Relaxed structures from a DFT study of a Si dangling bond (backed by one Ge, one O and one Si) near the interface of HfO2/SiO2 on Si0.75Ge0.25(001) strained to Si

They can include metastable forms and reference structures, such as a clean host or a free molecule. Learned potentials proposed many of the starting structures, and made any amorphous part.

A reaction's end (Ge22H5Hf33O130Si100, charge +1), relaxed in r2SCAN:
290
Lattice="10.8885 0 0 0 10.8885 0 1.0626 -0.3853 38.1647" pbc="T T T"
O 2.833 2.756 0.077
O 8.3 8.128 0.128
Si 4.04 3.852 0.227
Si 9.467 9.261 0.206
Si 1.584 1.74 0.324
Si 1.988 7.048 0.296
Si 4.056 9.381 0.285
Si 7.196 6.972 0.402
Si 7.493 1.794 0.488
Si 9.13 3.563 0.488
Ge 2.812 0.047 1.545
Si 0.232 8.125 1.504
Si 8.501 0.041 1.638
Si 5.665 2.761 1.612
Si 3.058 5.495 1.641
Ge 5.575 8.168 1.631
Ge 8.289 5.38 1.737
Ge 0.055 2.742 1.764
Si 4.279 1.364 2.942
Ge 1.543 4.199 2.998
Si 9.794 6.779 2.966
Si 1.505 9.511 2.975
Ge 7.005 9.603 2.972
Si 6.901 4.08 3.139
Si 4.321 6.796 3.114
Si 9.752 1.284 3.177
Si 5.596 0.028 4.378
Ge 2.915 2.724 4.361
Si 8.33 2.702 4.432
Si 0.186 5.494 4.438
Ge 8.386 8.148 4.351
Si 2.895 8.187 4.375
Si 5.634 5.46 4.519
Si 0.24 10.831 4.475
Si 1.571 1.355 5.809
Si 6.958 1.355 5.759
Si 4.24 4.093 5.79
Si 9.717 4.084 5.786
Si 1.548 6.839 5.761
Si 7.025 6.819 5.829
Si 4.268 9.536 5.775
Si 9.721 9.507 5.78
Ge 8.334 -0.012 7.145
Si 2.947 0.029 7.173
Ge 5.592 2.704 7.151
Si 11.079 2.719 7.166
Ge 2.885 5.465 7.169
Si 8.391 5.461 7.178
Ge 11.048 8.133 7.176
Si 5.638 8.181 7.173
Si 9.715 1.356 8.532
Ge 6.979 4.107 8.547
Ge 1.548 9.552 8.548
Si 4.272 1.359 8.595
Si 1.523 4.089 8.561
Si 4.296 6.803 8.551
Si 9.702 6.786 8.61
Si 6.985 9.524 8.574
Si 5.665 0.018 9.948
Si 11.014 -0.013 9.918
Si 2.926 2.775 9.917
Ge 8.335 2.683 9.955
Si 5.607 5.45 9.954
Si 11.073 5.433 9.962
Ge 2.94 8.157 9.96
Si 8.335 8.169 9.956
Si 1.529 1.373 11.149
Si 9.677 4.094 11.294
Si 1.545 6.788 11.338
Si 6.955 6.812 11.3
Si 4.34 9.548 11.297
Si 6.976 1.335 11.412
Si 4.289 4.093 11.375
Si 9.67 9.533 11.362
Ge 2.925 0.079 12.537
Ge 11.034 2.641 12.558
Ge 8.297 5.446 12.701
Si 2.954 5.51 12.722
Si 11.073 8.165 12.683
Si 8.309 -0.034 12.813
Si 5.636 2.713 12.792
Ge 5.646 8.178 12.757
Ge 1.546 4.04 13.907
Si 1.603 9.571 13.913
Si 4.259 1.299 14.102
Si 9.734 1.317 14.085
Si 9.725 6.82 14.06
Si 6.955 4.091 14.198
Si 4.211 6.894 14.204
Ge 6.992 9.515 14.359
Si 10.901 5.197 15.232
Si 0.504 0.173 15.318
Si 2.619 2.47 15.261
Si 8.692 2.967 15.354
Si 3.208 8.729 15.39
Si 5.01 10.386 15.445
Si 5.826 5.77 15.476
Si 8.24 7.822 15.584
O 1.549 1.342 15.801
O 9.798 4.104 15.835
O 7.07 6.742 15.941
H 0.789 5.824 16.326
O 3.075 3.27 16.603
O 8.185 2.187 16.706
O 11.137 10.24 16.761
H 5.253 -0.071 16.854
O 5.071 5.468 16.896
O 2.373 8.59 16.886
O 8.968 8.081 17.08
Si 1.285 9.451 17.707
O 6.508 3.647 18.012
Si 2.617 3.375 18.145
Si 7.851 2.761 18.18
O 10.117 5.938 18.173
O 1.088 3.965 18.255
Si 5.314 4.703 18.289
Si 9.651 7.45 18.379
O 9.232 3.501 18.675
O 11.106 8.412 18.663
O 2.703 1.903 18.794
O 3.843 4.222 18.814
Si 10.533 4.483 18.834
O 1.96 10.276 18.899
O 7.363 1.595 19.167
O 5.942 5.625 19.466
H 11.15 8.629 19.648
Si 2.09 0.784 19.756
O 8.858 7.671 19.775
O 0.586 1.274 20.114
O 6.643 10.102 20.135
Si 7.504 0.582 20.405
O 10.752 4.765 20.395
O 9.112 0.298 20.484
Si 6.417 5.24 20.969
O 2.953 0.547 21.083
Si 10.337 1.037 21.214
O 7.865 4.585 21.221
Si 9.209 8.002 21.352
O 10.525 8.871 21.377
Hf 6.035 8.848 21.511
O 5.335 4.194 21.611
O 6.454 6.723 21.664
O 7.115 1.192 21.838
O 3.287 5.753 21.805
Hf 9.734 4.468 22.005
O 4.179 8.239 21.997
O 10.023 2.425 22.054
O 1.594 7.692 22.243
O 7.95 8.666 22.212
O 2.913 3.129 22.336
O 9.365 6.631 22.253
Si 3.93 4.372 22.361
O 10.846 0.19 22.5
Si 3.058 7.186 22.501
O 5.363 10.32 22.752
Hf 3.191 1.036 22.995
Hf 0.702 9.204 23.198
O 11.314 4.822 23.291
O 2.54 9.939 23.44
Hf 7.612 6.661 23.506
Hf 6.596 0.858 23.732
O 1.554 1.791 23.805
O 4.94 1.991 23.775
O 3.851 4.624 24.009
O 6.495 5.039 23.966
Hf 10.423 1.509 24.145
O 8.88 4.878 24.093
O 8.413 1.995 24.171
O 3.371 7.226 24.175
O 5.902 7.649 24.175
Hf 1.854 3.814 24.315
Hf 4.44 9.204 24.294
O 11.484 7.825 24.746
Hf 10.446 6.036 24.89
O 10.655 10.576 24.898
O 8.754 7.467 24.953
Hf 5.058 5.94 25.136
O 6.223 10.152 25.06
O 3.714 0.338 25.174
Hf 7.511 3.62 25.17
O 11.02 3.065 25.401
O 1.4 5.48 25.604
O 6.603 1.674 25.73
Hf 4.567 2.207 25.909
O 2.725 2.986 26.02
O 5.598 4.022 26.062
Hf 2.164 7.314 26.152
O 3.725 8.772 26.179
O 6.717 6.267 26.466
O 3.77 6.034 26.648
O 8.6 9.766 26.686
O 9.818 5.997 26.762
Hf 6.81 -0.258 26.941
Hf 10.521 10.406 26.948
O 1.461 0.766 26.992
Hf 8.308 7.588 26.955
O 1.281 9.101 27.008
O 8.011 3.759 27.054
Hf 3.015 10.464 27.06
O 9.927 1.447 27.168
Hf 0.944 2.704 27.313
O 4.702 0.847 27.492
O 6.501 8.791 27.714
Hf 6.522 4.907 28.046
O 1.95 6.893 28.209
O 9.976 7.944 28.18
O 10.401 3.905 28.347
O 7.279 1.12 28.358
Hf 8.887 2.485 28.534
O 2.264 3.77 28.451
O 4.925 3.624 28.559
Hf 3.378 5.463 28.636
O 8.033 6.168 28.694
Hf 9.966 5.843 28.912
O 5.23 6.36 28.993
O 2.772 9.716 29.008
O 10.633 10.328 29.025
Hf 0.84 8.502 29.133
Hf 5.612 1.866 29.372
O 0.93 1.86 29.484
Hf 5.766 8.306 29.549
O 7.311 3.466 29.552
O 5.417 10.466 29.806
O 3.736 1.495 30.036
Hf 2.362 2.957 30.348
O 11.084 6.924 30.261
O 9.291 1.876 30.421
O 2.91 5.096 30.516
O 7.382 8.181 30.52
Hf 10.908 0.481 30.74
Hf 3.611 10.349 30.669
O 9.546 4.663 30.878
O 4.395 8.454 31.031
O 0.926 9.351 31.037
O 5.855 2.502 31.386
Hf 7.938 3.24 31.552
O 1.953 0.851 31.742
O 1.058 3.679 31.794
Si 10.58 4.496 32.102
Si 7.713 8.388 32.09
O 3.505 3.37 32.211
O 7.072 4.921 32.217
O 9.175 7.827 32.348
Hf 11.168 7.861 32.304
O 9.883 0.081 32.42
O 2.395 7.202 32.409
O 7.466 9.938 32.451
Hf 2.519 5.175 32.61
Si 4.834 2.594 32.665
O 7.807 1.691 32.766
O 11.238 5.804 32.769
O 3.213 9.829 32.841
O 6.497 7.58 32.905
O 4.265 1.106 33.022
Si 8.408 0.232 33.068
Si 2.751 0.468 33.136
O 4.719 5.932 33.081
Hf 4.052 7.941 33.121
O 9.749 3.578 33.193
Si 6.37 5.925 33.237
O 5.436 3.312 33.998
O 11.189 8.712 34.089
O 1.92 0.77 34.448
O 2.437 5.174 34.566
O 7.176 5.822 34.65
O 8.258 0.049 34.688
Si 9.97 3.42 34.862
O 3.409 7.584 34.967
O 11.498 2.872 35.193
O 8.777 2.49 35.393
O 9.63 4.899 35.4
O 9.249 7.454 35.388
O 3.48 2.528 35.468
Si 5.106 2.783 35.527
Si 10.747 8.121 35.52
O 6.184 1.548 35.648
Si 1.946 1.95 35.575
Si 8.48 6.044 35.608
Si 2.43 6.422 35.596
Si 7.797 1.223 35.701
O 11.81 6.953 35.865
O 5.438 3.77 36.783
O 10.808 9.189 36.773
O 1.847 1.258 37.035
O 2.833 5.846 37.063
O 7.867 5.962 37.109
O 8.117 0.76 37.205
H 5.773 9.571 37.245
H 10.688 3.613 37.333
O 4.004 7.899 37.971

A reaction's end (Ge22H5Hf33O130Si100, charge +1), relaxed in r2SCAN:
290
Lattice="10.8885 0 0 0 10.8885 0 1.0626 -0.3853 38.1647" pbc="T T T"
O 2.836 2.773 0.096
O 8.304 8.144 0.144
Si 4.046 3.867 0.22
Si 9.474 9.274 0.197
Si 1.588 1.755 0.325
Si 1.995 7.06 0.287
Si 4.065 9.397 0.278
Si 7.202 6.983 0.398
Si 7.501 1.808 0.48
Si 9.14 3.579 0.484
Ge 2.82 0.063 1.541
Si 0.24 8.14 1.496
Si 8.512 0.057 1.631
Si 5.674 2.777 1.605
Si 3.067 5.512 1.636
Ge 5.582 8.184 1.627
Ge 8.298 5.394 1.736
Ge 0.06 2.759 1.765
Si 4.288 1.381 2.935
Ge 1.551 4.219 2.993
Si 9.804 6.795 2.961
Si 1.512 9.526 2.966
Ge 7.013 9.62 2.963
Si 6.907 4.095 3.132
Si 4.328 6.813 3.108
Si 9.758 1.299 3.174
Ge 8.394 8.165 4.343
Si 5.606 0.046 4.371
Ge 2.924 2.742 4.352
Si 8.335 2.717 4.426
Si 0.195 5.513 4.437
Si 2.904 8.206 4.367
Si 0.25 -0.042 4.466
Si 5.642 5.477 4.511
Si 1.579 1.373 5.797
Si 6.966 1.371 5.755
Si 4.249 4.11 5.782
Si 9.723 4.099 5.775
Si 7.033 6.835 5.818
Si 1.562 6.862 5.758
Si 9.732 9.524 5.772
Si 4.277 9.554 5.766
Ge 8.346 0.005 7.136
Ge 5.6 2.722 7.145
Si 2.956 0.05 7.161
Si 11.084 2.735 7.153
Ge 2.9 5.486 7.163
Si 8.398 5.475 7.167
Si 5.648 8.198 7.16
Ge 11.06 8.156 7.172
Si 9.725 1.375 8.524
Si 1.526 4.11 8.541
Ge 6.986 4.125 8.542
Si 4.312 6.825 8.546
Ge 1.559 9.581 8.545
Si 4.277 1.378 8.586
Si 9.713 6.799 8.593
Si 6.995 9.537 8.56
Si 5.674 0.029 9.928
Si 11.023 0.016 9.919
Ge 8.341 2.698 9.949
Si 2.926 2.804 9.896
Si 11.081 5.449 9.949
Si 8.351 8.179 9.936
Si 5.624 5.472 9.955
Ge 2.954 8.182 9.952
Si 1.546 1.409 11.148
Si 9.69 4.111 11.288
Si 1.549 6.809 11.32
Si 6.981 6.838 11.301
Si 9.68 9.538 11.342
Si 4.364 9.562 11.289
Si 6.98 1.341 11.394
Si 4.278 4.123 11.354
Ge 2.944 0.102 12.509
Ge 11.015 2.649 12.574
Si 5.62 2.73 12.743
Ge 8.308 5.437 12.717
Si 2.972 5.57 12.713
Si 11.104 8.195 12.673
Si 8.312 -0.046 12.782
Ge 5.672 8.196 12.758
Ge 1.609 4.064 13.919
Si 1.632 9.607 13.889
Si 4.27 1.325 14.071
Si 9.729 1.276 14.071
Si 9.694 6.937 14.086
Si 6.908 4.086 14.172
Si 4.227 6.937 14.205
Ge 7.013 9.532 14.365
Si 10.696 5.072 14.953
Si 0.514 0.164 15.322
Si 2.643 2.46 15.275
Si 8.574 2.859 15.304
Si 3.253 8.8 15.367
Si 5.047 10.44 15.418
Si 5.803 5.763 15.475
O 9.697 4.046 15.699
Si 8.204 7.853 15.674
O 1.528 1.376 15.756
O 7.054 6.73 15.9
H 2.337 5.805 16.531
O 3.093 3.259 16.602
O 8.113 2.119 16.673
O 11.16 10.244 16.726
H 5.285 -0.009 16.822
O 2.48 8.706 16.835
O 5.074 5.431 16.888
H 2.019 6.321 16.962
O 8.895 8.073 17.138
Si 1.268 9.383 17.705
O 6.441 3.55 17.988
O 10.124 5.895 18.024
Si 2.592 3.355 18.147
Si 7.818 2.712 18.162
O 1.054 3.926 18.19
Si 5.295 4.654 18.287
Si 9.814 7.464 18.349
O 11.236 8.232 18.365
O 9.197 3.492 18.566
O 2.697 1.887 18.776
O 3.807 4.225 18.804
Si 10.498 4.476 18.764
O 1.944 10.274 18.86
O 7.41 1.537 19.159
O 5.959 5.558 19.446
Si 2.065 0.754 19.728
O 9.039 7.649 19.777
O 0.567 1.288 20.069
O 6.659 10.071 20.138
O 10.69 4.743 20.328
Si 7.522 0.545 20.426
O 9.124 0.267 20.559
Si 6.395 5.18 20.97
O 2.928 0.548 21.063
Si 10.373 1.031 21.221
O 7.841 4.521 21.221
Si 9.22 7.967 21.372
Hf 6.002 8.801 21.486
O 5.29 4.145 21.588
O 6.394 6.656 21.659
O 10.395 8.938 21.688
O 7.087 1.194 21.826
O 3.259 5.742 21.814
Hf 9.727 4.46 21.984
O 4.148 8.218 22.009
O 10.021 2.419 22.054
O 9.341 6.57 22.241
O 7.881 8.561 22.185
O 2.865 3.123 22.327
O 1.553 7.679 22.3
Si 3.896 4.353 22.352
O 10.998 0.262 22.502
Si 3.02 7.173 22.517
O 5.387 10.274 22.744
Hf 3.159 1.021 22.979
O 11.302 4.802 23.287
Hf 0.69 9.216 23.27
O 2.577 9.936 23.449
Hf 7.59 6.632 23.488
Hf 6.581 0.838 23.718
O 4.914 1.958 23.757
O 1.581 1.798 23.88
O 3.843 4.596 24.005
O 6.476 5.007 23.967
Hf 10.429 1.523 24.131
O 8.866 4.849 24.091
O 8.407 1.97 24.169
O 3.356 7.203 24.192
O 5.886 7.617 24.177
Hf 1.849 3.815 24.329
Hf 4.435 9.185 24.291
O 11.463 7.814 24.805
Hf 10.432 6.018 24.887
O 8.735 7.441 24.94
O 10.637 10.584 24.894
Hf 5.044 5.919 25.135
O 6.215 10.135 25.061
O 3.713 0.33 25.203
Hf 7.505 3.599 25.166
O 11.002 3.068 25.412
O 1.385 5.469 25.613
O 6.586 1.661 25.717
Hf 4.549 2.193 25.896
O 2.718 2.996 26.049
O 5.591 4.006 26.074
Hf 2.155 7.305 26.163
O 3.716 8.761 26.186
O 6.702 6.261 26.47
O 3.761 6.014 26.657
O 8.599 9.755 26.68
O 9.794 5.981 26.759
Hf 6.813 -0.264 26.929
Hf 8.3 7.574 26.94
Hf 10.518 10.404 26.948
O 1.454 0.762 27.002
O 1.279 9.104 27.02
O 7.998 3.746 27.057
Hf 3.015 10.46 27.061
O 9.922 1.44 27.181
Hf 0.937 2.701 27.314
O 4.692 0.863 27.507
O 6.498 8.791 27.716
Hf 6.51 4.901 28.042
O 1.941 6.885 28.221
O 9.974 7.931 28.173
O 7.268 1.116 28.355
O 10.39 3.9 28.356
Hf 8.876 2.481 28.532
O 2.245 3.772 28.471
O 4.908 3.638 28.585
Hf 3.375 5.456 28.642
O 8.023 6.159 28.697
Hf 9.956 5.84 28.905
O 5.223 6.364 28.999
O 2.767 9.705 29.018
O 10.619 10.319 29.029
Hf 0.833 8.498 29.132
Hf 5.599 1.864 29.362
O 0.923 1.852 29.499
Hf 5.765 8.305 29.546
O 7.298 3.458 29.555
O 5.408 10.461 29.81
O 3.73 1.49 30.051
O 11.067 6.924 30.269
O 9.277 1.868 30.427
Hf 2.355 2.952 30.354
O 2.906 5.096 30.53
O 7.381 8.183 30.525
Hf 10.898 0.476 30.74
Hf 3.605 10.343 30.671
O 9.534 4.655 30.888
O 4.398 8.45 31.042
O 0.92 9.348 31.041
O 5.849 2.493 31.392
Hf 7.927 3.231 31.547
O 1.945 0.845 31.755
O 1.052 3.676 31.803
Si 10.573 4.492 32.106
Si 7.707 8.39 32.094
O 3.498 3.366 32.225
O 7.07 4.915 32.226
Hf 11.16 7.855 32.294
O 9.878 0.079 32.431
O 2.388 7.199 32.414
O 9.168 7.83 32.364
O 7.457 9.939 32.462
Hf 2.51 5.171 32.608
Si 4.829 2.588 32.667
O 7.803 1.694 32.784
O 11.23 5.801 32.776
O 6.494 7.577 32.911
O 3.211 9.825 32.852
O 4.26 1.106 33.044
Si 8.403 0.232 33.072
Si 2.747 0.463 33.142
O 4.717 5.928 33.092
Hf 4.05 7.938 33.112
O 9.751 3.574 33.206
Si 6.367 5.924 33.239
O 5.435 3.31 34.001
O 11.196 8.706 34.089
O 1.922 0.768 34.461
O 2.429 5.173 34.574
O 8.256 0.049 34.697
O 7.177 5.824 34.656
Si 9.97 3.421 34.865
O 3.41 7.588 34.973
O 11.497 2.873 35.211
O 8.781 2.493 35.413
O 9.631 4.899 35.414
O 9.253 7.455 35.401
O 3.48 2.531 35.488
Si 5.106 2.786 35.524
Si 10.753 8.121 35.516
Si 1.947 1.952 35.577
Si 8.482 6.045 35.606
Si 2.432 6.426 35.591
Si 7.797 1.226 35.702
O 6.185 1.554 35.665
O 11.815 6.96 35.888
O 5.439 3.779 36.783
O 10.809 9.198 36.769
O 1.848 1.266 37.046
O 2.843 5.852 37.065
O 7.87 5.969 37.114
O 8.117 0.761 37.211
H 5.783 9.587 37.241
H 10.711 3.639 37.339
O 4.01 7.915 37.975

A reaction's end (Ge22H5Hf33O130Si100, charge +1), relaxed in HSE06:
290
Lattice="10.8885 0 0 0 10.8885 0 1.0626 -0.3853 38.1647" pbc="T T T"
O 2.839 2.762 0.106
Si 4.043 3.857 0.235
O 8.308 8.139 0.157
Si 9.474 9.269 0.215
Si 1.593 1.744 0.338
Si 1.996 7.065 0.3
Si 4.062 9.394 0.286
Si 7.202 6.985 0.412
Si 7.494 1.802 0.504
Si 9.129 3.566 0.503
Si 0.241 8.138 1.509
Ge 2.822 0.057 1.554
Si 8.51 0.05 1.642
Si 5.67 2.774 1.622
Si 3.066 5.509 1.639
Ge 5.578 8.182 1.635
Ge 8.296 5.389 1.744
Ge 0.058 2.752 1.77
Si 4.289 1.375 2.945
Ge 1.549 4.216 2.993
Si 9.805 6.79 2.964
Si 1.512 9.522 2.977
Ge 7.011 9.616 2.97
Si 6.906 4.092 3.142
Si 4.328 6.805 3.114
Si 9.759 1.291 3.18
Ge 8.395 8.16 4.343
Si 5.606 0.043 4.373
Ge 2.923 2.74 4.352
Si 8.339 2.714 4.424
Si 0.194 5.508 4.433
Si 2.905 8.201 4.367
Si 0.252 -0.045 4.472
Si 5.642 5.474 4.517
Si 6.968 1.369 5.747
Si 1.558 6.856 5.747
Si 1.581 1.371 5.798
Si 4.248 4.107 5.78
Si 9.727 4.097 5.772
Si 7.035 6.833 5.819
Si 9.732 9.52 5.769
Si 4.278 9.55 5.763
Ge 8.347 0.005 7.127
Si 0.2 2.735 7.149
Ge 5.602 2.719 7.135
Si 2.96 0.047 7.155
Ge 2.895 5.484 7.152
Si 8.404 5.475 7.16
Ge 11.061 8.149 7.161
Si 5.65 8.197 7.155
Si 9.728 1.373 8.511
Si 1.532 4.107 8.537
Ge 6.992 4.122 8.526
Si 4.308 6.823 8.529
Ge 1.562 9.572 8.527
Si 4.284 1.373 8.578
Si 9.715 6.8 8.588
Si 6.998 9.538 8.551
Si 5.682 0.03 9.92
Si 11.027 0.006 9.891
Ge 8.348 2.699 9.935
Si 2.937 2.797 9.885
Si 11.087 5.449 9.936
Si 5.62 5.47 9.923
Ge 2.957 8.181 9.939
Si 8.351 8.185 9.926
Si 1.544 1.396 11.112
Si 4.301 4.116 11.335
Si 9.692 4.116 11.267
Si 1.554 6.811 11.306
Si 6.967 6.833 11.261
Si 9.685 9.549 11.327
Si 4.364 9.567 11.275
Si 6.989 1.344 11.384
Ge 2.946 0.11 12.493
Ge 11.041 2.653 12.525
Si 11.092 8.193 12.65
Si 5.642 2.731 12.743
Ge 8.301 5.466 12.663
Si 2.983 5.552 12.676
Ge 5.674 8.191 12.731
Si 8.329 -0.025 12.776
Ge 1.597 4.054 13.843
Si 1.635 9.598 13.863
Si 9.754 1.313 14.05
Si 9.71 6.869 14.02
Si 4.279 1.327 14.062
Si 6.956 4.099 14.146
Si 4.234 6.915 14.176
Ge 7.022 9.528 14.329
Si 10.859 5.169 15.079
Si 2.639 2.491 15.227
Si 0.536 0.181 15.28
Si 8.675 2.951 15.294
Si 3.255 8.774 15.33
Si 5.83 5.758 15.442
Si 5.047 10.417 15.385
Si 8.232 7.829 15.595
O 1.55 1.383 15.727
O 9.78 4.108 15.746
O 7.066 6.737 15.884
H 0.717 5.784 16.253
O 3.045 3.294 16.58
O 8.183 2.195 16.66
O 11.191 10.26 16.699
H 5.285 -0.046 16.794
O 2.472 8.657 16.809
O 5.117 5.415 16.87
O 8.91 8.025 17.11
H 10.767 5.909 17.244
Si 1.3 9.402 17.66
O 6.477 3.556 18.03
Si 7.844 2.711 18.15
Si 2.625 3.353 18.131
O 10.222 5.925 18.1
O 1.085 3.95 18.269
Si 5.324 4.662 18.273
Si 9.791 7.599 18.38
O 11.231 8.285 18.367
O 9.213 3.508 18.623
O 2.698 1.892 18.767
O 3.839 4.215 18.785
O 1.974 10.276 18.832
Si 10.541 4.385 18.889
O 7.459 1.515 19.129
O 5.959 5.569 19.449
Si 2.074 0.75 19.709
O 9.031 7.66 19.796
O 0.57 1.267 20.062
O 6.667 10.068 20.125
Si 7.53 0.538 20.41
O 10.676 4.778 20.404
O 9.13 0.254 20.566
O 2.928 0.557 21.049
Si 6.376 5.191 20.975
Si 10.379 1.019 21.219
O 7.814 4.525 21.243
Si 9.2 7.968 21.41
Hf 5.985 8.804 21.469
O 5.267 4.168 21.595
O 6.381 6.665 21.665
O 10.377 8.927 21.722
O 7.083 1.187 21.804
O 3.234 5.752 21.831
O 10.023 2.411 22.04
O 4.143 8.219 22.009
Hf 9.673 4.441 22.054
O 7.858 8.563 22.191
O 2.855 3.136 22.338
O 9.308 6.565 22.25
O 1.552 7.697 22.309
Si 3.878 4.367 22.364
O 10.999 0.26 22.504
Si 3.014 7.187 22.529
O 5.399 10.26 22.744
Hf 3.142 1.03 22.967
O 11.269 4.794 23.315
Hf 0.693 9.223 23.288
O 2.58 9.946 23.446
Hf 7.562 6.644 23.509
Hf 6.579 0.843 23.701
O 4.897 1.939 23.744
O 1.569 1.809 23.872
O 3.83 4.604 24.013
O 6.466 5.014 23.987
Hf 10.429 1.525 24.137
O 8.848 4.854 24.099
O 8.403 1.986 24.16
O 3.35 7.217 24.199
O 5.872 7.616 24.205
Hf 1.836 3.821 24.348
Hf 4.431 9.197 24.304
O 11.456 7.82 24.817
Hf 10.419 6.028 24.904
O 10.635 10.595 24.902
O 8.725 7.435 24.952
O 6.213 10.154 25.061
O 3.703 0.326 25.214
Hf 7.482 3.601 25.189
Hf 5.033 5.914 25.157
O 11.002 3.056 25.425
O 1.373 5.479 25.617
O 6.576 1.674 25.694
Hf 4.535 2.181 25.883
O 2.71 2.993 26.05
O 5.573 4.001 26.084
Hf 2.15 7.31 26.18
O 3.703 8.77 26.192
O 6.695 6.255 26.486
O 3.747 6.023 26.669
O 8.599 9.758 26.688
O 9.784 5.986 26.772
Hf 6.814 -0.26 26.933
O 1.45 0.762 27.014
Hf 8.295 7.573 26.96
O 1.274 9.108 27.036
Hf 10.517 10.414 26.964
O 7.98 3.747 27.074
Hf 3.008 10.46 27.084
O 9.921 1.445 27.201
Hf 0.931 2.698 27.336
O 4.69 0.875 27.503
O 6.502 8.803 27.726
Hf 6.508 4.911 28.069
O 1.94 6.891 28.229
O 9.969 7.924 28.186
O 7.257 1.129 28.347
O 10.381 3.903 28.363
Hf 8.869 2.485 28.549
O 2.243 3.771 28.48
O 4.909 3.661 28.619
Hf 3.373 5.457 28.66
O 8.02 6.169 28.708
Hf 9.952 5.844 28.921
O 5.214 6.381 29.007
O 2.763 9.712 29.036
O 10.617 10.317 29.034
Hf 0.827 8.498 29.145
Hf 5.595 1.872 29.374
O 0.918 1.856 29.513
O 7.298 3.458 29.572
Hf 5.765 8.32 29.562
O 5.403 10.47 29.806
O 3.729 1.497 30.055
O 11.065 6.922 30.273
O 9.267 1.861 30.431
Hf 2.351 2.957 30.369
O 2.891 5.09 30.536
O 7.378 8.203 30.54
Hf 3.609 10.356 30.688
Hf 10.891 0.473 30.751
O 9.542 4.641 30.911
O 0.895 9.345 31.048
O 4.406 8.47 31.056
O 5.852 2.485 31.405
Hf 7.928 3.23 31.569
O 1.944 0.837 31.758
O 1.059 3.673 31.823
Si 10.581 4.484 32.128
Si 7.713 8.394 32.107
O 3.507 3.373 32.221
O 7.069 4.911 32.245
Hf 11.16 7.852 32.314
O 9.877 0.086 32.439
O 2.397 7.2 32.423
O 9.171 7.83 32.361
O 7.466 9.938 32.484
Hf 2.517 5.175 32.625
Si 4.827 2.586 32.675
O 7.811 1.691 32.793
O 11.241 5.798 32.777
O 6.503 7.578 32.917
O 3.209 9.828 32.856
O 4.249 1.104 33.031
Si 8.409 0.234 33.091
Si 2.74 0.462 33.15
O 4.729 5.941 33.105
Hf 4.054 7.941 33.131
O 9.765 3.574 33.231
Si 6.376 5.928 33.255
O 5.425 3.297 34.012
O 11.185 8.703 34.101
O 1.916 0.773 34.463
O 2.438 5.189 34.582
O 8.262 0.051 34.711
O 7.185 5.832 34.666
Si 9.979 3.416 34.893
O 3.417 7.596 34.981
O 11.505 2.869 35.232
O 8.791 2.483 35.423
O 9.626 4.891 35.433
O 9.262 7.446 35.411
O 3.483 2.515 35.492
Si 5.106 2.772 35.539
Si 10.755 8.121 35.534
Si 1.95 1.942 35.596
Si 8.485 6.044 35.626
Si 2.44 6.436 35.605
Si 7.802 1.224 35.72
O 6.192 1.549 35.664
O 11.825 6.967 35.887
O 5.437 3.76 36.795
O 10.81 9.19 36.785
O 1.861 1.246 37.053
O 2.844 5.864 37.074
O 7.868 5.976 37.124
O 8.111 0.768 37.228
H 5.777 9.584 37.246
H 10.682 3.614 37.348
O 4.004 7.919 37.984
